Relaxed structures: TiSi on Si(001), with segregated Sc

The contact is strained to fit the semiconductor's face, in one or more orientations, and the learned potential PET-MAD chose the terminations. DFT then relaxed each cell, with the semiconductor's middle held.

A periodic cell with two interfaces (Sc2Si96Ti28), relaxed in r2SCAN:
126
Lattice="7.6929 0 0 0 7.6929 0 -1.928 -0.0386 36.5926" pbc="T T T"
Si 0 1.923 0.68
Si 3.846 1.923 0.68
Si 0 5.77 0.68
Si 3.846 5.77 0.68
Si 1.923 1.923 2.04
Si 5.77 1.923 2.04
Si 1.923 5.77 2.04
Si 5.77 5.77 2.04
Si 1.923 0 3.4
Si 5.77 0 3.4
Si 1.923 3.846 3.4
Si 5.77 3.846 3.4
Si 0 0 4.76
Si 3.846 0 4.76
Si 0 3.846 4.76
Si 3.846 3.846 4.76
Si -0.001 1.918 6.118
Si 3.846 1.911 6.13
Si -0.001 5.781 6.144
Si 3.845 5.77 6.084
Si 1.915 1.871 7.481
Si 5.776 1.872 7.482
Si 2.003 5.795 7.492
Si 5.687 5.796 7.491
Si 1.99 3.777 8.87
Si 5.7 3.779 8.87
Si 1.959 0.027 8.954
Si 5.731 0.028 8.954
Sc -0.002 5.672 9.202
Si -0.002 2.923 10.102
Si 3.844 2.932 10.179
Si -0.002 0.501 10.409
Si 3.846 0.515 10.35
Si 3.841 5.968 11.547
Ti 1.895 4.162 11.551
Ti 5.794 4.161 11.551
Si -0.003 6.012 11.696
Si 1.913 1.618 11.935
Si 5.773 1.617 11.933
Si -0.003 2.908 12.805
Si 3.843 2.915 12.801
Ti 3.844 0.357 13.125
Si 1.947 6.319 13.082
Si 5.739 6.319 13.081
Ti -0.005 0.366 13.172
Ti -0.004 4.988 14.193
Ti 3.843 4.977 14.215
Ti 1.916 2.505 14.469
Ti 5.77 2.506 14.466
Ti 1.927 7.152 15.516
Ti 5.76 7.152 15.52
Si -0.004 1.167 15.602
Si 3.844 1.171 15.586
Si 1.918 4.57 15.925
Si 5.767 4.57 15.929
Si -0.004 5.865 16.705
Si 3.843 5.86 16.713
Si 1.921 1.587 17.035
Si 5.764 1.588 17.035
Ti -0.002 3.284 17.109
Ti 3.84 3.281 17.112
Ti 0 0.244 18.143
Ti 3.839 0.242 18.14
Ti 1.916 5.444 18.438
Ti 5.77 5.447 18.442
Ti 1.918 2.406 19.472
Ti 5.769 2.408 19.469
Si -0.005 4.102 19.546
Si 3.844 4.101 19.547
Si 1.92 7.517 19.877
Si 5.766 7.522 19.869
Si -0.002 1.121 20.656
Si 3.842 1.121 20.653
Si 1.92 4.525 20.979
Si 5.765 4.52 20.995
Ti -0.011 6.232 21.066
Ti 3.849 6.233 21.063
Ti 0 3.192 22.113
Ti 3.839 3.192 22.115
Ti 1.92 0.715 22.389
Ti 5.767 0.726 22.367
Ti 1.922 5.341 23.409
Ti 5.764 5.35 23.455
Si -0.03 7.08 23.5
Si 3.87 7.081 23.501
Si 1.92 2.799 23.778
Si 5.766 2.792 23.781
Si 0.003 4.092 24.646
Si 3.836 4.092 24.649
Si 1.92 7.391 24.887
Ti 0.022 1.548 25.034
Ti 3.817 1.55 25.034
Si 5.769 7.435 25.034
Si 1.92 5.216 26.174
Si 5.766 5.203 26.234
Si 5.767 2.785 26.405
Si 1.921 2.793 26.482
Sc 1.92 0.046 27.382
Si -0.041 5.695 27.631
Si 3.881 5.694 27.63
Si -0.07 1.944 27.717
Si 3.911 1.942 27.717
Si 0.003 3.853 29.106
Si 3.836 3.851 29.105
Si -0.085 7.621 29.095
Si 3.924 7.62 29.095
Si 1.919 7.642 30.445
Si 1.919 3.812 30.471
Si 5.766 3.818 30.46
Si 5.766 7.653 30.505
Si 1.918 1.885 31.833
Si 5.765 1.885 31.833
Si 1.918 5.731 31.833
Si 5.765 5.731 31.833
Si -0.005 1.885 33.193
Si 3.842 1.885 33.193
Si -0.005 5.731 33.193
Si 3.842 5.731 33.193
Si -0.005 3.808 34.553
Si 3.842 3.808 34.553
Si -0.005 7.654 34.553
Si 3.842 7.654 34.553
Si 1.918 -0.039 35.913
Si 5.765 -0.039 35.913
Si 1.918 3.808 35.913
Si 5.765 3.808 35.913

A periodic cell with two interfaces (Sc2Si140Ti40), relaxed in r2SCAN:
182
Lattice="3.8464 7.6929 0 -7.6929 7.6929 0 1.7871 -1.736 36.4161" pbc="T T T"
Si 0 1.923 0.68
Si -3.846 5.77 0.68
Si 0 5.77 0.68
Si -3.846 9.616 0.68
Si 0 9.616 0.68
Si -3.846 13.463 0.68
Si -1.923 5.77 2.04
Si 1.923 5.77 2.04
Si -5.77 9.616 2.04
Si -1.923 9.616 2.04
Si 1.923 9.616 2.04
Si -1.923 13.463 2.04
Si -1.923 3.846 3.4
Si 1.923 3.846 3.4
Si -5.77 7.693 3.4
Si -1.923 7.693 3.4
Si 1.923 7.693 3.4
Si -1.923 11.539 3.4
Si 0 3.846 4.76
Si -3.846 7.693 4.76
Si 0 7.693 4.76
Si 3.846 7.693 4.76
Si -3.846 11.539 4.76
Si 0 11.539 4.76
Si 0.027 1.953 6.094
Si -3.935 5.754 6.134
Si -0.007 5.777 6.123
Si -3.8 9.6 6.144
Si -3.879 13.444 6.06
Si 0.04 9.618 6.184
Si -1.971 5.732 7.415
Si -5.756 9.561 7.439
Si -1.831 1.947 7.546
Si 1.945 5.794 7.455
Si -2.061 13.483 7.5
Si -1.88 9.645 7.595
Si 2.072 3.819 8.697
Si -2.246 7.577 8.797
Si 2.551 7.664 8.76
Si -6.41 7.764 8.848
Si -1.774 3.946 8.952
Si -2.118 11.626 9.024
Sc 0.076 10.051 9.946
Si -4.301 7.401 10
Si 0.264 3.846 10.107
Si -4.021 11.458 10.466
Si 0.826 1.647 10.928
Si -4.825 4.905 10.915
Si -1.678 6.664 10.893
Si 1.523 7.909 10.902
Si -2.514 4.401 11.355
Si 0.498 5.845 11.495
Si -4.541 9.22 11.517
Si 3.73 7.312 11.586
Si -1.993 10.344 11.596
Ti -1.362 2.164 12.408
Ti 1.674 3.71 12.467
Ti -3.729 6.792 12.484
Ti -0.632 8.302 12.517
Ti -2.973 12.833 12.481
Ti -0.301 11.409 13.327
Ti 1.996 6.813 13.421
Ti 1.31 0.73 13.456
Ti -1.104 5.285 13.471
Ti -3.356 9.889 13.649
Si 0.15 2.869 14.3
Si 3.217 4.397 14.328
Si -5.226 5.907 14.294
Si 0.968 8.995 14.284
Si -2.145 7.479 14.352
Si -2.068 3.418 14.884
Si 1.011 4.965 14.914
Si 4.107 6.506 14.881
Si -1.226 9.577 14.935
Si -4.363 7.998 14.962
Ti -0.828 1.008 15.748
Ti 2.224 2.536 15.771
Ti -3.148 5.606 15.752
Ti -0.053 7.16 15.761
Ti -2.381 11.772 15.768
Ti -0.465 4.077 16.787
Ti 2.629 5.621 16.789
Ti -5.86 7.142 16.8
Ti -2.756 8.697 16.797
Ti 0.34 10.229 16.803
Si 0.638 1.884 17.641
Si -4.738 4.949 17.622
Si -1.653 6.498 17.63
Si 1.431 8.031 17.624
Si -3.979 11.108 17.63
Si -2.527 4.395 18.245
Si 0.555 5.925 18.244
Si -4.848 8.998 18.241
Si -1.761 10.544 18.229
Si 3.618 7.466 18.252
Ti -1.44 2.192 19.089
Ti 1.649 3.73 19.094
Ti -3.746 6.795 19.055
Ti -0.627 8.354 19.069
Ti -2.983 12.959 19.058
Ti 1.243 0.654 20.116
Ti -1.031 5.263 20.111
Ti 2.034 6.8 20.132
Ti -3.353 9.896 20.092
Ti -0.276 11.405 20.09
Si -5.271 5.926 20.921
Si -2.139 7.485 20.881
Si 0.149 2.846 20.985
Si 3.266 4.397 20.97
Si 0.962 8.979 21.007
Si -4.337 8.007 21.512
Si -1.268 9.562 21.538
Si -2.055 3.426 21.582
Si 1.073 4.939 21.623
Si 4.089 6.517 21.643
Ti -3.16 5.651 22.236
Ti 2.263 2.456 22.3
Ti -0.166 7.114 22.414
Ti -2.353 11.772 22.424
Ti -0.794 1.003 22.526
Ti -5.79 7.203 23.387
Ti -2.757 8.683 23.365
Ti 0.283 10.229 23.394
Sc -0.447 4.093 23.617
Ti 2.719 5.475 23.573
Si -4.374 4.882 24.217
Si 1.374 7.658 24.245
Si -4.018 10.839 24.245
Si -1.932 6.329 24.327
Si 1.049 1.845 24.6
Si -1.464 2.003 25.037
Si -1.723 10.257 24.984
Si -2.749 13.188 24.986
Si 1.855 3.958 25.781
Ti 0.04 5.975 25.885
Si 1.729 0.041 26.037
Si -2.114 7.971 26.008
Si -2.01 4.15 26.054
Si 1.834 7.943 26.52
Si -2.144 11.742 26.677
Si -4.012 7.866 27.435
Si -0.098 4.022 27.528
Si -0.01 0.071 27.628
Si -3.86 4.103 27.603
Si -0.24 7.984 27.58
Si 3.459 3.952 27.657
Si -0.085 2.081 28.9
Si -3.955 6.015 28.926
Si -0.13 5.967 28.901
Si -4.034 9.72 28.929
Si 3.694 5.875 28.998
Si -0.14 9.874 28.966
Si -2.029 2.103 30.275
Si 1.786 2.092 30.317
Si -5.886 5.942 30.295
Si -2.049 5.974 30.284
Si 1.769 5.976 30.303
Si -2.095 9.809 30.286
Si 1.787 0.187 31.656
Si -2.059 4.034 31.656
Si 1.787 4.034 31.656
Si -2.059 7.88 31.656
Si 1.787 7.88 31.656
Si -2.059 11.726 31.656
Si -0.136 0.187 33.016
Si -3.983 4.034 33.016
Si -0.136 4.034 33.016
Si 3.71 4.034 33.016
Si -3.983 7.88 33.016
Si -0.136 7.88 33.016
Si -0.136 2.11 34.376
Si -3.983 5.957 34.376
Si -0.136 5.957 34.376
Si 3.71 5.957 34.376
Si -3.983 9.803 34.376
Si -0.136 9.803 34.376
Si -2.059 2.11 35.736
Si 1.787 2.11 35.736
Si -5.906 5.957 35.736
Si -2.059 5.957 35.736
Si 1.787 5.957 35.736
Si -2.059 9.803 35.736

A periodic cell with two interfaces (Sc2Si125Ti32), relaxed in r2SCAN:
159
Lattice="3.8464 7.6929 0 -7.6929 3.8464 0 -4.906 -0.8808 37.8092" pbc="T T T"
Si -3.846 1.923 0.68
Si 0 1.923 0.68
Si -3.846 5.77 0.68
Si 0 5.77 0.68
Si -3.846 9.616 0.68
Si -1.923 1.923 2.04
Si -5.77 5.77 2.04
Si -1.923 5.77 2.04
Si 1.923 5.77 2.04
Si -1.923 9.616 2.04
Si -5.77 3.846 3.4
Si -1.923 3.846 3.4
Si -5.77 7.693 3.4
Si -1.923 7.693 3.4
Si 1.923 7.693 3.4
Si -7.693 3.846 4.76
Si -3.846 3.846 4.76
Si 0 3.846 4.76
Si -3.846 7.693 4.76
Si 0 7.693 4.76
Si -3.851 1.925 6.118
Si -0.007 1.922 6.128
Si -3.868 5.779 6.129
Si -0.011 5.761 6.101
Si -3.83 9.608 6.133
Si 1.91 5.708 7.443
Si -1.94 1.953 7.478
Si -5.789 5.77 7.512
Si -1.93 5.816 7.462
Si -1.899 9.597 7.515
Si 1.879 7.649 8.723
Si -1.934 3.918 8.82
Si -5.706 3.831 8.875
Si -5.77 7.68 8.89
Si -1.884 7.684 8.909
Si -7.747 3.793 10.055
Si -0.046 3.929 10.229
Si -3.781 3.944 10.309
Si -3.835 7.615 10.271
Si 0.082 7.621 10.267
Si -0.513 1.887 11.244
Si -2.843 1.901 11.438
Si -4.182 9.603 11.425
Si -0.026 5.763 11.749
Sc -5.35 1.917 11.893
Si -3.737 5.837 11.879
Si -1.737 7.035 12.835
Si -5.709 9.317 13.124
Si -3.624 3.483 13.281
Si -7.393 5.214 13.304
Si -5.423 6.374 13.646
Si -3.424 9.653 13.743
Si -3.417 0.676 13.762
Si -1.372 3.701 13.84
Ti -3.14 5.652 14.548
Ti -0.082 5.798 14.501
Ti -5.722 3.778 14.655
Ti -8.921 3.707 14.751
Ti -1.805 8.313 15.215
Ti -5.013 8.273 15.338
Ti -3.023 2.488 15.545
Ti -7.57 6.428 15.502
Si -5.259 5.775 16.111
Si -7.372 2.402 16.192
Si -1.63 4.422 16.164
Si 0.451 7.677 16.162
Si -5.147 2.59 16.841
Si -3.363 6.989 16.777
Si -7.073 8.478 16.795
Si -1.448 1.169 16.885
Ti -6.846 4.431 17.662
Ti -3.697 4.498 17.669
Ti -1.109 6.38 17.69
Ti -5.592 10.255 17.687
Ti -1.04 3.188 18.347
Ti -5.557 7.086 18.314
Ti -3.626 1.287 18.371
Ti -2.96 8.936 18.39
Si -5.357 3.105 19.215
Si -9.038 4.528 19.229
Si -3.272 6.48 19.181
Si -7.272 8.89 19.201
Si -7.13 5.755 19.842
Si -3.106 3.286 19.853
Si -1.34 7.664 19.896
Si -5.019 9.039 19.888
Ti -4.844 5.136 20.63
Ti -1.664 5.173 20.622
Ti -7.429 3.23 20.703
Ti 0.945 7.008 20.726
Ti -4.76 1.931 21.438
Ti -1.597 2.016 21.43
Ti -6.698 7.693 21.418
Ti -3.465 7.751 21.425
Si -3.33 3.905 22.182
Si -6.974 5.197 22.161
Si -1.206 7.047 22.288
Si -5.255 9.516 22.307
Si -3.17 0.591 22.884
Si -6.86 2.055 22.899
Si -1.1 4.082 22.887
Si -5.006 6.402 22.887
Ti -5.381 3.943 23.63
Ti -8.575 3.888 23.686
Ti -2.742 5.813 23.934
Ti -7.253 9.665 23.942
Ti -7.164 6.56 24.201
Ti -2.866 2.644 24.259
Ti -5.348 0.795 24.426
Ti -4.599 8.325 24.582
Si -6.916 2.682 25.215
Si -3.042 0.311 25.276
Si -4.944 5.865 25.324
Si -1.21 4.204 25.442
Si -8.786 5.577 25.72
Si -4.725 3.058 26.084
Si -1.275 6.641 26.058
Si -9.045 2.807 26.216
Sc -6.823 6.862 27.055
Si -4.94 1.056 27.389
Si -4.829 8.524 27.503
Si -4.849 4.899 27.574
Si -1.058 5.009 27.714
Si -8.736 4.61 27.802
Si -6.795 1.041 28.881
Si -3.069 1.041 28.91
Si -6.735 4.803 29.027
Si -2.998 4.916 29.004
Si -6.732 8.814 28.983
Si -10.699 3.017 30.347
Si -2.997 2.956 30.302
Si -6.827 6.822 30.307
Si -2.982 6.848 30.317
Si -6.807 2.892 30.356
Si -8.755 2.972 31.687
Si -4.889 2.957 31.699
Si -8.763 6.807 31.668
Si -4.903 6.822 31.677
Si -1.078 6.811 31.698
Si -4.906 1.042 33.05
Si -8.752 4.889 33.05
Si -4.906 4.889 33.05
Si -8.752 8.735 33.05
Si -4.906 8.735 33.05
Si -6.829 1.042 34.409
Si -10.676 4.889 34.409
Si -6.829 4.889 34.409
Si -2.983 4.889 34.409
Si -6.829 8.735 34.409
Si -10.676 2.966 35.769
Si -6.829 2.966 35.769
Si -2.983 2.966 35.769
Si -6.829 6.812 35.769
Si -2.983 6.812 35.769
Si -8.752 2.966 37.129
Si -4.906 2.966 37.129
Si -8.752 6.812 37.129
Si -4.906 6.812 37.129
Si -1.06 6.812 37.129

A periodic cell with two interfaces (Sc2Si144Ti40), relaxed in r2SCAN:
186
Lattice="3.8464 7.6929 0 -7.6929 7.6929 0 2.0345 -1.1202 37.321" pbc="T T T"
Si 0 1.923 0.68
Si -3.846 5.77 0.68
Si 0 5.77 0.68
Si -3.846 9.616 0.68
Si 0 9.616 0.68
Si -3.846 13.462 0.68
Si -1.923 5.77 2.04
Si 1.923 5.77 2.04
Si -5.77 9.616 2.04
Si -1.923 9.616 2.04
Si 1.923 9.616 2.04
Si -1.923 13.463 2.04
Si -1.923 3.846 3.4
Si 1.923 3.846 3.4
Si -5.77 7.693 3.4
Si -1.923 7.693 3.4
Si 1.923 7.693 3.4
Si -1.923 11.539 3.4
Si 0 3.846 4.76
Si -3.846 7.693 4.76
Si 0 7.693 4.76
Si 3.846 7.693 4.76
Si -3.846 11.539 4.76
Si 0 11.539 4.76
Si 0.005 1.924 6.084
Si -3.832 5.77 6.149
Si -0.025 5.777 6.139
Si -3.821 9.624 6.116
Si -0.056 9.599 6.087
Si -3.846 13.448 6.159
Si 1.886 9.599 7.349
Si -5.759 9.588 7.435
Si 1.884 5.788 7.51
Si -1.929 9.6 7.538
Si -1.901 13.423 7.524
Si -1.923 5.77 7.564
Si -2.033 3.752 8.791
Si 1.811 3.818 8.813
Si -5.713 7.681 8.831
Si 1.958 7.761 8.802
Si -1.872 11.509 8.933
Si -1.922 7.684 8.974
Si -0.171 2.969 9.937
Si -3.929 11.174 10.03
Si 0.058 0.613 10.074
Si 0.077 8.462 10.068
Si -3.917 7.983 10.364
Si 0.046 10.955 10.364
Sc 1.073 4.74 11.67
Ti -1.765 7.424 11.871
Si 1.151 7.358 11.924
Si -3.765 12.528 11.929
Si -3.768 5.698 11.977
Si -1.492 9.831 11.958
Si -1.162 3.021 12.134
Si -6.305 8.125 12.126
Ti -4.173 9.827 12.135
Si -1.483 5.182 12.929
Si 1.108 2.548 13.085
Si -4.064 7.673 13.229
Ti 0.258 11.207 13.298
Si 2.69 6.155 13.4
Ti 2.797 8.625 13.526
Si 0.072 8.752 13.453
Si -2.428 11.297 13.476
Ti -2.256 13.753 13.575
Ti 2.847 3.869 14.476
Ti 0.225 6.458 14.46
Ti -2.313 8.99 14.544
Ti -0.532 3.582 14.816
Ti -3.063 6.102 14.836
Ti -5.694 8.695 14.909
Si -0.382 1.313 15.93
Si -2.937 3.85 15.865
Ti 3.328 6.552 15.865
Ti 0.745 9.098 15.877
Ti -1.808 11.682 15.897
Si -5.472 6.433 15.966
Si 1.191 4.838 16.219
Si -1.378 7.389 16.267
Si -3.945 9.968 16.275
Si 0.936 6.961 17.086
Si -1.626 9.529 17.108
Si -4.195 12.106 17.099
Si 1.226 0.251 17.423
Si -1.339 2.818 17.409
Si -3.865 5.365 17.404
Ti 1.367 2.699 17.479
Ti -1.171 5.246 17.472
Ti -3.742 7.814 17.482
Ti 2.672 8.25 18.47
Ti 0.136 10.806 18.474
Ti -2.429 13.365 18.471
Ti 1.842 5.365 18.86
Ti -0.693 7.921 18.864
Ti -3.285 10.499 18.862
Si 1.998 3.114 19.931
Ti -0.695 3.233 19.864
Si -0.528 5.661 19.927
Ti -3.233 5.78 19.856
Si -3.092 8.227 19.912
Ti -5.817 8.357 19.852
Si 3.604 6.641 20.226
Si 1.044 9.21 20.249
Si -1.519 11.757 20.235
Si -0.486 1.089 21.065
Si -3.053 3.641 21.113
Si -5.612 6.203 21.057
Si -1.479 7.167 21.406
Si -4.085 9.739 21.368
Ti -3.903 12.183 21.438
Si 1.075 4.631 21.47
Ti 1.238 7.074 21.459
Ti -1.346 9.62 21.469
Ti -3.854 7.477 22.421
Ti 1.204 2.381 22.495
Ti -1.324 4.899 22.518
Ti 4.306 7.187 22.785
Ti 1.773 9.72 22.873
Ti -0.848 12.309 22.854
Ti -0.8 7.558 23.811
Ti -3.437 10.119 23.755
Si 1.927 7.426 23.88
Si -0.687 10.026 23.931
Si -3.261 12.575 23.853
Ti 1.747 4.97 24.035
Si -5.477 8.504 24.091
Si -2.954 5.939 24.246
Si -0.36 3.303 24.406
Si -0.678 5.465 25.194
Ti -5.362 6.356 25.193
Si -3.233 8.056 25.2
Si 1.942 2.784 25.35
Si 3.5 6.35 25.37
Si 0.857 8.826 25.409
Si -1.923 11.347 25.399
Ti -0.073 1.062 25.456
Sc -2.916 3.75 25.664
Si 2.098 0.54 26.944
Si 1.976 5.229 26.967
Si -1.873 7.882 27.241
Si 1.949 7.723 27.259
Si -1.738 12.702 27.295
Si -1.654 5.525 27.389
Si 0.103 0.816 28.347
Si 3.899 4.678 28.394
Si -3.631 4.676 28.513
Si 0.208 4.743 28.535
Si 0.071 8.425 28.524
Si -3.796 8.511 28.486
Si 0.106 2.726 29.761
Si 3.961 6.592 29.783
Si 0.147 10.399 29.814
Si -3.76 10.457 29.799
Si -3.751 6.604 29.885
Si 0.144 6.589 29.976
Si -1.791 2.718 31.184
Si 2.018 2.725 31.173
Si -5.687 6.566 31.206
Si -1.822 6.572 31.237
Si 2.089 6.589 31.234
Si -1.815 10.433 31.163
Si 2.035 0.803 32.561
Si -1.812 4.65 32.561
Si 2.035 4.65 32.561
Si -1.812 8.496 32.561
Si 2.035 8.496 32.561
Si -1.812 12.342 32.561
Si 0.111 0.803 33.921
Si -3.735 4.649 33.921
Si 0.111 4.65 33.921
Si 3.958 4.65 33.921
Si -3.735 8.496 33.921
Si 0.111 8.496 33.921
Si 0.111 2.726 35.281
Si -3.735 6.573 35.281
Si 0.111 6.573 35.281
Si 3.958 6.573 35.281
Si -3.735 10.419 35.281
Si 0.111 10.419 35.281
Si -1.812 2.726 36.641
Si 2.035 2.726 36.641
Si -5.658 6.573 36.641
Si -1.812 6.573 36.641
Si 2.035 6.573 36.641
Si -1.812 10.419 36.641
